Relaxed structures from a DFT study of S on Sb's site at the intrinsic stacking fault on (111) in InSb (F-43m)

They can include metastable forms, forms that only their symmetry keeps from distorting, and reference structures, such as a clean host or a free molecule. Many lattices were held, and may come from another functional. Learned potentials proposed many of the starting structures, and made any amorphous part.

A periodic cell with the fault and a point defect at one site (60 In, 1 S and 59 Sb atoms, charge +1), relaxed in r2SCAN:
120
Lattice="13.928 -8.0413 0 0 16.0826 0 0 0 18.9736" pbc="T T T"
In 11.618 -4.028 0.015
In 4.649 -0.004 0.004
In 2.321 4.029 0.004
In 6.95 4.013 0.014
In 13.92 8.037 0.004
In 2.32 12.076 0.014
Sb 6.966 -4.023 2.818
Sb 4.645 -0.001 2.849
Sb 9.289 -0.001 2.818
Sb 2.321 4.024 2.849
Sb 11.604 4.018 2.818
Sb -0.001 8.045 2.818
Sb 4.643 8.045 2.818
Sb 9.282 8.04 2.818
Sb 13.925 8.039 2.848
Sb 11.627 -4.032 2.862
Sb 6.944 4.009 2.862
Sb 2.321 12.085 2.862
In 2.321 -1.311 3.817
In 6.974 -1.346 3.763
In 11.611 -1.338 3.767
In 0.025 2.666 3.817
In 4.619 2.667 3.817
In 9.285 2.676 3.767
In 13.924 2.683 3.768
In 2.322 6.713 3.763
In 6.96 6.704 3.767
In 11.596 6.695 3.763
In 4.647 10.725 3.768
In 9.286 10.717 3.767
Sb 6.976 -1.347 6.605
Sb 11.608 -1.334 6.615
Sb 9.289 2.677 6.615
Sb 13.921 2.678 6.615
Sb 2.321 6.716 6.605
Sb 6.962 6.707 6.615
Sb 11.593 6.694 6.605
Sb 4.648 10.72 6.615
Sb 9.28 10.718 6.615
Sb 2.32 -1.331 6.688
Sb 0.007 2.676 6.688
Sb 4.633 2.675 6.688
In 4.664 -2.685 7.559
In 9.296 -2.686 7.56
In 6.979 1.325 7.559
In 11.605 1.341 7.58
In 0.006 5.383 7.559
In 4.636 5.382 7.559
In 9.276 5.356 7.56
In 13.906 5.356 7.559
In 2.321 9.394 7.56
In 6.963 9.381 7.58
In 11.591 9.366 7.559
In 2.32 1.34 7.681
Sb 11.657 -6.729 10.412
Sb 9.301 -2.689 10.414
Sb 4.64 -2.621 10.412
S 2.318 1.34 10.432
Sb 6.911 1.313 10.412
Sb 11.605 1.341 10.436
Sb 0.049 5.331 10.412
Sb 4.591 5.33 10.412
Sb 9.268 5.352 10.414
Sb 2.32 9.401 10.414
Sb 6.963 9.382 10.436
Sb 0 13.462 10.412
In 2.32 -1.244 11.342
In 0.082 2.633 11.342
In 4.556 2.632 11.341
In 9.32 -5.368 11.379
In 6.989 -1.355 11.396
In 11.63 -1.367 11.38
In 9.248 2.673 11.38
In 2.32 6.732 11.396
In 6.938 6.674 11.38
In 11.579 6.687 11.396
In 0.009 10.757 11.379
In 4.63 10.757 11.38
Sb 9.294 -5.365 14.229
Sb 2.321 -1.295 14.201
Sb 6.98 -1.349 14.242
Sb 11.615 -1.345 14.23
Sb 0.038 2.659 14.201
Sb 4.604 2.659 14.2
Sb 9.275 2.677 14.23
Sb 2.321 6.721 14.243
Sb 6.955 6.696 14.23
Sb 11.59 6.692 14.243
Sb 0 10.732 14.23
Sb 4.642 10.733 14.23
In 11.619 -6.704 15.16
In 4.639 -2.667 15.161
In 9.304 -2.69 15.192
In 2.322 1.341 15.239
In 6.951 1.337 15.161
In 11.606 1.341 15.169
In 0.01 5.352 15.161
In 4.633 5.353 15.161
In 9.267 5.352 15.192
In 2.322 9.404 15.192
In 6.964 9.382 15.169
In 0.003 13.415 15.161
Sb 11.615 -6.697 18.01
Sb 4.633 -2.674 18.01
Sb 9.296 -2.687 18.033
Sb 6.954 1.344 18.01
Sb 11.606 1.34 18.01
Sb 0 5.35 18.01
Sb 4.64 5.351 18.01
Sb 9.272 5.354 18.033
Sb 2.321 9.395 18.033
Sb 6.963 9.382 18.009
Sb 0.008 13.408 18.01
Sb 2.321 1.34 18.064
In 6.959 -4.019 18.949
In 9.282 0.003 18.949
In 11.61 4.022 18.948
In -0.001 8.037 18.949
In 4.643 8.038 18.948
In 9.288 8.044 18.948

A periodic cell with the fault and a point defect at one site (60 In, 1 S and 59 Sb atoms, charge +1), relaxed in r2SCAN:
120
Lattice="13.928 -8.0413 0 0 16.0826 0 0 0 18.9736" pbc="T T T"
In 11.602 -4.017 0.004
In 4.642 -0.011 0.006
In 13.922 0.002 0.004
In 2.311 4.027 0.007
In 6.974 4.027 0.006
In 11.61 4.024 0.005
In 9.29 8.043 0.005
In 2.322 12.057 0.005
In 6.962 12.057 0.004
Sb 6.963 -4.019 2.843
Sb 11.607 -4.021 2.843
Sb 0.016 0.009 2.799
Sb 4.642 -0.002 2.842
Sb 9.268 0.009 2.799
Sb 2.319 4.021 2.842
Sb 6.965 4.022 2.842
Sb 11.604 4.02 2.843
Sb 0.001 8.04 2.843
Sb 4.642 8.022 2.799
Sb 9.284 8.04 2.843
Sb 2.321 12.064 2.843
In 9.285 -5.361 3.78
In 2.317 -1.334 3.787
In 6.968 -1.334 3.787
In 11.591 -1.331 3.758
In 0.002 2.674 3.786
In 4.642 2.681 3.771
In 9.282 2.674 3.787
In 2.329 6.702 3.787
In 6.956 6.702 3.787
In 11.622 6.71 3.758
In 0 10.722 3.78
In 4.642 10.704 3.758
Sb 9.284 -5.361 6.622
Sb 2.319 -1.326 6.635
Sb 6.963 -1.326 6.635
Sb 11.594 -1.333 6.605
Sb 0.011 2.673 6.635
Sb 4.642 2.68 6.621
Sb 9.272 2.673 6.635
Sb 2.333 6.695 6.635
Sb 6.95 6.694 6.635
Sb 11.617 6.708 6.605
Sb -0.001 10.721 6.622
Sb 4.642 10.709 6.605
In 13.918 -2.675 7.544
In 9.294 5.366 7.544
In 4.642 13.392 7.544
In 11.606 -6.699 7.567
In 9.283 -2.68 7.567
In 11.604 1.342 7.567
In 2.342 1.353 7.61
In 6.942 1.352 7.61
In 4.642 5.336 7.61
In 2.321 9.38 7.567
In 6.964 9.379 7.567
In 0.001 13.402 7.567
Sb 11.604 -6.701 10.423
Sb 9.284 -2.682 10.423
Sb 13.913 -2.673 10.402
Sb 11.607 1.341 10.424
Sb 9.297 5.368 10.402
Sb 13.926 5.36 10.423
Sb 2.318 9.383 10.423
Sb 6.964 9.383 10.424
Sb 4.641 13.387 10.402
Sb 2.327 1.345 10.492
Sb 6.956 1.344 10.493
Sb 4.641 5.354 10.493
In 9.284 -5.361 11.378
In 13.911 -5.342 11.366
In 6.953 -1.363 11.366
In 11.598 -1.337 11.375
In 9.299 2.699 11.366
In 13.926 2.682 11.378
In 2.295 6.705 11.366
In 6.987 6.706 11.366
In 11.61 6.704 11.375
In 4.64 10.714 11.375
In 2.329 14.72 11.366
In 4.641 2.681 11.479
Sb 9.285 -5.36 14.235
Sb 2.368 -1.31 14.219
Sb 6.916 -1.31 14.219
Sb 11.591 -1.331 14.229
Sb 0.048 2.707 14.218
S 4.64 2.682 14.228
Sb 9.235 2.707 14.219
Sb 2.322 6.646 14.218
Sb 6.961 6.646 14.219
Sb 11.621 6.71 14.229
Sb 0 10.722 14.235
Sb 4.642 10.705 14.229
In 2.404 1.389 15.138
In 6.878 1.39 15.137
In 4.642 5.266 15.138
In 11.637 -6.69 15.182
In 9.26 -2.658 15.182
In 13.906 -2.668 15.197
In 11.576 1.352 15.182
In 9.306 5.374 15.197
In 2.328 9.351 15.182
In 6.958 9.35 15.182
In 0.025 13.424 15.182
In 4.642 13.378 15.197
Sb 11.609 -6.694 18.022
Sb 9.276 -2.682 18.021
Sb 13.921 -2.677 18.033
Sb 11.602 1.347 18.021
Sb 2.365 1.366 17.986
Sb 6.919 1.366 17.985
Sb 4.642 5.31 17.986
Sb 9.292 5.365 18.033
Sb 2.315 9.375 18.021
Sb 6.968 9.375 18.021
Sb 0.007 13.401 18.022
Sb 4.642 13.395 18.033
In 0.019 0.012 18.922
In 9.264 0.012 18.922
In 4.642 8.018 18.923

A periodic cell with the fault and a point defect at one site (60 In, 1 S and 59 Sb atoms, charge +1), relaxed in r2SCAN:
120
Lattice="13.928 -8.0413 0 0 16.0826 0 0 0 18.9736" pbc="T T T"
In 4.643 0.027 0.025
In 2.345 4.007 0.025
In 6.94 4.007 0.025
Sb 11.601 -4.021 2.826
Sb 9.29 -0.003 2.826
Sb 13.925 0.006 2.826
Sb 11.612 4.02 2.826
Sb 4.643 8.048 2.826
Sb 9.287 8.047 2.826
Sb 13.922 8.038 2.826
Sb 2.318 12.058 2.826
Sb 6.967 12.058 2.826
Sb 4.642 0.014 2.892
Sb 2.332 4.015 2.891
Sb 6.952 4.015 2.891
In 9.286 -5.36 3.786
In 13.914 -5.366 3.765
In 6.976 -1.348 3.765
In 11.611 -1.342 3.768
In 9.299 2.675 3.766
In 2.32 6.717 3.765
In 6.966 6.716 3.766
In 11.602 6.699 3.768
In 0 10.723 3.786
In 4.643 10.727 3.768
In 2.31 14.734 3.765
In 4.643 2.682 3.886
Sb 9.285 -5.36 6.632
Sb 2.362 -1.306 6.607
Sb 6.922 -1.306 6.607
Sb 11.593 -1.332 6.61
Sb 0.049 2.7 6.606
S 4.64 2.683 6.625
Sb 9.235 2.7 6.607
Sb 2.328 6.65 6.607
Sb 6.956 6.649 6.607
Sb 11.619 6.709 6.611
Sb 0 10.722 6.632
Sb 4.643 10.708 6.61
In 2.405 1.39 7.54
In 6.879 1.39 7.54
In 4.642 5.266 7.541
In 11.639 -6.696 7.578
In 9.265 -2.654 7.578
In 13.908 -2.669 7.576
In 11.574 1.346 7.578
In 9.304 5.373 7.577
In 2.334 9.352 7.578
In 6.952 9.352 7.578
In 0.02 13.428 7.578
In 4.642 13.382 7.576
Sb 11.613 -6.701 10.428
Sb 9.28 -2.675 10.428
Sb 13.918 -2.675 10.423
Sb 11.599 1.34 10.428
Sb 2.358 1.362 10.398
Sb 6.924 1.362 10.398
Sb 4.642 5.316 10.398
Sb 9.293 5.366 10.424
Sb 2.323 9.375 10.428
Sb 6.96 9.375 10.428
Sb 0.003 13.409 10.428
Sb 4.642 13.391 10.423
In 9.284 -5.362 11.373
In 2.33 -1.333 11.359
In 6.953 -1.333 11.358
In 11.6 -1.338 11.39
In 0.01 2.685 11.358
In 4.64 2.68 11.44
In 9.273 2.683 11.358
In 13.926 2.681 11.373
In 2.322 6.689 11.358
In 6.96 6.689 11.358
In 11.609 6.703 11.392
In 4.64 10.716 11.391
Sb 9.285 -5.361 14.225
Sb 2.321 -1.331 14.219
Sb 6.964 -1.332 14.218
Sb 11.619 -1.347 14.243
Sb 0.008 2.676 14.219
Sb 9.277 2.676 14.218
Sb 2.329 6.697 14.218
Sb 6.956 6.697 14.219
Sb 11.594 6.694 14.244
Sb 0 10.722 14.225
Sb 4.643 10.736 14.243
Sb 4.643 2.681 14.275
In 11.608 -6.701 15.166
In 4.642 -2.659 15.187
In 9.286 -2.678 15.166
In 2.315 1.337 15.191
In 6.971 1.336 15.19
In 11.605 1.341 15.166
In 0.018 5.351 15.187
In 4.642 5.369 15.19
In 9.268 5.351 15.187
In 2.323 9.381 15.166
In 6.964 9.38 15.166
In 0.001 13.403 15.167
Sb 4.643 -2.659 18.041
Sb 9.287 -2.681 18.011
Sb 2.317 1.338 18.036
Sb 6.967 1.338 18.035
Sb 11.608 1.339 18.011
Sb 9.266 5.35 18.041
Sb 0.019 5.35 18.041
Sb 4.642 5.365 18.035
Sb 13.926 5.36 18.011
Sb 2.322 9.383 18.011
Sb 6.964 9.384 18.011
Sb 11.605 9.38 18.011
In 6.967 -4.018 18.955
In 11.608 -4.023 18.955
In 9.293 -0.004 18.959
In 11.606 4.018 18.955
In 0.004 8.042 18.955
In 9.282 8.042 18.955
In 13.919 8.036 18.96
In 4.643 8.051 18.959
In 2.32 12.064 18.955

A periodic cell with the fault and a point defect at one site (60 In, 1 S and 59 Sb atoms, charge +1), relaxed in r2SCAN:
120
Lattice="13.928 -8.0413 0 0 16.0826 0 0 0 18.9736" pbc="T T T"
In 6.941 -4 -0.001
In 11.589 -4.011 0.002
In 9.255 0.009 -0.001
In 6.981 4.031 0.003
In 11.628 4.042 0
In 0.007 8.013 -0.001
In 4.635 8.012 -0.001
In 9.314 8.05 0
In 2.32 12.043 0.003
Sb 11.6 -4.017 2.837
Sb 0.043 0.025 2.801
Sb 4.597 0.026 2.801
Sb 9.279 0.006 2.835
Sb 13.923 -0.008 2.835
Sb 2.32 3.969 2.801
Sb 6.97 4.024 2.837
Sb 11.614 4.021 2.835
Sb 4.645 8.034 2.835
Sb 9.289 8.048 2.835
Sb 2.321 12.055 2.837
Sb 6.955 12.062 2.835
In 6.942 -1.328 3.743
In 2.321 6.678 3.743
In 11.626 6.713 3.743
In 9.282 -5.356 3.786
In 13.916 -5.354 3.79
In 11.6 -1.34 3.786
In 4.654 2.688 3.79
In 9.288 2.684 3.786
In 6.969 6.702 3.786
In 0.002 10.717 3.786
In 4.639 10.717 3.786
In 2.321 14.728 3.79
Sb 9.284 -5.36 6.627
Sb 13.925 -5.361 6.628
Sb 6.944 -1.331 6.599
Sb 11.606 -1.342 6.627
Sb 4.644 2.681 6.627
Sb 9.283 2.681 6.627
Sb 2.32 6.679 6.599
Sb 6.963 6.699 6.627
Sb 11.624 6.711 6.599
Sb 0 10.72 6.627
Sb 4.641 10.721 6.627
Sb 2.32 14.74 6.627
In 11.607 -6.7 7.581
In 4.639 -2.68 7.582
In 9.271 -2.672 7.553
In 2.321 1.34 7.561
In 6.961 1.34 7.581
In 11.605 1.34 7.569
In -0.001 5.357 7.582
In 4.641 5.359 7.581
In 9.299 5.369 7.553
In 2.321 9.365 7.553
In 6.963 9.381 7.569
In 0.001 13.402 7.581
Sb 11.616 -6.697 10.441
Sb 4.632 -2.675 10.441
Sb 9.278 -2.678 10.411
Sb 2.32 1.34 10.421
Sb 6.952 1.345 10.441
Sb 11.606 1.339 10.423
Sb -0.001 5.349 10.441
Sb 4.641 5.348 10.441
Sb 9.289 5.363 10.411
Sb 2.32 9.375 10.411
Sb 6.963 9.382 10.423
Sb 0.009 13.409 10.441
In 9.283 -5.358 11.366
In 2.32 -1.317 11.408
In 6.963 -1.341 11.372
In 11.6 -1.343 11.366
In 0.019 2.668 11.408
In 4.621 2.668 11.409
In 9.285 2.683 11.366
In 2.32 6.701 11.373
In 6.966 6.7 11.366
In 11.603 6.699 11.372
In 0.001 10.719 11.366
In 4.637 10.718 11.367
Sb 9.28 -5.357 14.225
Sb 6.968 -1.342 14.228
Sb 11.601 -1.337 14.225
Sb 9.289 2.685 14.225
Sb 2.321 6.706 14.228
Sb 6.969 6.703 14.225
Sb 11.603 6.699 14.227
Sb 0 10.716 14.225
Sb 4.642 10.717 14.225
Sb 2.32 -1.328 14.289
Sb 0.009 2.675 14.289
Sb 4.631 2.675 14.289
In 9.288 -2.681 15.176
In 13.925 -2.664 15.167
In 6.978 1.335 15.166
In 11.606 1.342 15.178
In 4.645 5.377 15.167
In 9.284 5.361 15.176
In 13.916 5.35 15.166
In 2.322 9.384 15.176
In 6.964 9.381 15.178
In 11.591 9.377 15.166
In 4.654 13.393 15.167
In 2.321 1.341 15.28
Sb 11.653 -6.681 18.007
Sb 9.271 -2.673 18.019
Sb 4.601 -2.649 18.008
S 2.318 1.342 18.016
Sb 11.605 1.34 18.024
Sb 6.915 1.361 18.008
Sb 0.005 5.311 18.008
Sb 4.636 5.31 18.008
Sb 9.298 5.368 18.019
Sb 2.32 9.367 18.019
Sb 6.963 9.381 18.024
Sb 0.04 13.434 18.008
In 0.081 0.048 18.931
In 4.558 0.049 18.93
In 2.32 3.927 18.93

A periodic cell with the fault and a point defect at one site (60 In, 1 S and 59 Sb atoms, charge +1), relaxed in r2SCAN:
120
Lattice="13.928 -8.0413 0 0 16.0826 0 0 0 18.9736" pbc="T T T"
In 9.284 0.001 -0.002
In 4.642 8.042 -0.002
In -0.001 0.001 0.1
S 13.924 -8.04 2.834
Sb 11.612 -4.071 2.818
Sb 6.949 -4.012 2.828
Sb 4.592 0.02 2.818
Sb 9.284 0.001 2.839
Sb 2.313 3.969 2.818
Sb 6.977 4.029 2.828
Sb 11.647 4.053 2.818
Sb -0.001 8.026 2.828
Sb 4.642 8.042 2.839
Sb 9.332 8.062 2.818
Sb 2.279 12.095 2.819
In 2.236 -1.291 3.744
In -0.001 2.586 3.744
In 11.687 6.749 3.745
In 9.267 -5.35 3.785
In 11.614 -1.37 3.784
In 6.932 -1.33 3.784
In 4.659 2.691 3.785
In 9.307 2.703 3.785
In 2.313 6.671 3.784
In 6.994 6.71 3.785
In -0.001 10.702 3.785
In 4.619 10.744 3.784
Sb 9.281 -5.358 6.622
Sb 2.277 -1.315 6.591
Sb 6.96 -1.331 6.623
Sb 11.601 -1.347 6.623
Sb -0.001 2.63 6.591
Sb 4.647 2.683 6.622
Sb 9.294 2.68 6.624
Sb 2.326 6.694 6.623
Sb 6.967 6.71 6.624
Sb 11.649 6.726 6.592
Sb 0 10.717 6.622
Sb 4.633 10.721 6.623
In 4.623 -2.669 7.532
In 0 5.339 7.532
In 9.304 5.372 7.533
In 11.595 -6.694 7.586
In 9.278 -2.683 7.579
In 2.333 1.348 7.586
In 6.965 1.348 7.58
In 11.613 1.336 7.58
In 4.649 5.358 7.58
In 2.315 9.377 7.579
In 6.963 9.39 7.579
In 0 13.389 7.586
Sb 11.606 -6.701 10.435
Sb 4.627 -2.672 10.397
Sb 9.28 -2.686 10.431
Sb 2.321 1.34 10.435
Sb 6.961 1.347 10.432
Sb 11.613 1.339 10.432
Sb -0.001 5.344 10.397
Sb 4.647 5.356 10.432
Sb 9.299 5.369 10.398
Sb 2.314 9.38 10.432
Sb 6.965 9.388 10.432
Sb -0.001 13.402 10.435
In 9.288 -5.363 11.398
In 2.318 -1.339 11.382
In 6.953 -1.34 11.363
In 11.61 -1.349 11.363
In -0.001 2.677 11.382
In 4.637 2.678 11.398
In 9.289 2.688 11.363
In 2.315 6.692 11.363
In 6.972 6.701 11.363
In 11.608 6.702 11.383
In -0.001 10.726 11.399
In 4.636 10.73 11.363
Sb 2.324 -1.341 14.24
Sb 6.964 -1.344 14.22
Sb 11.611 -1.337 14.22
Sb 0 2.684 14.241
Sb 9.281 2.683 14.22
Sb 2.317 6.704 14.22
Sb 6.964 6.697 14.22
Sb 11.604 6.7 14.241
Sb 4.646 10.725 14.22
Sb 9.304 -5.371 14.259
Sb 4.624 2.67 14.26
Sb 0 10.744 14.26
In 11.632 -6.715 15.209
In 4.649 -2.683 15.173
In 9.29 -2.677 15.166
In 2.296 1.326 15.209
In 6.964 1.336 15.166
In 11.603 1.344 15.167
In 0 5.369 15.173
In 4.638 5.364 15.167
In 9.279 5.358 15.173
In 2.326 9.385 15.167
In 6.964 9.377 15.166
In 0 13.432 15.21
Sb 4.647 -2.683 18.016
Sb 9.281 -2.674 18.014
Sb 6.969 1.34 18.014
Sb 11.602 1.335 18.014
Sb -0.001 5.367 18.016
Sb 4.644 5.367 18.014
Sb 9.279 5.358 18.016
Sb 2.323 9.377 18.014
Sb 6.957 9.382 18.014
Sb 11.617 -6.707 18.078
Sb 2.309 1.334 18.078
Sb -0.001 13.416 18.079
In 6.968 -4.023 18.96
In 11.603 -4.005 18.953
In 4.656 -0.005 18.953
In 2.323 4.036 18.953
In 6.959 4.019 18.96
In 11.595 4.012 18.953
In -0.001 8.047 18.96
In 9.271 8.037 18.953
In 2.332 12.054 18.953
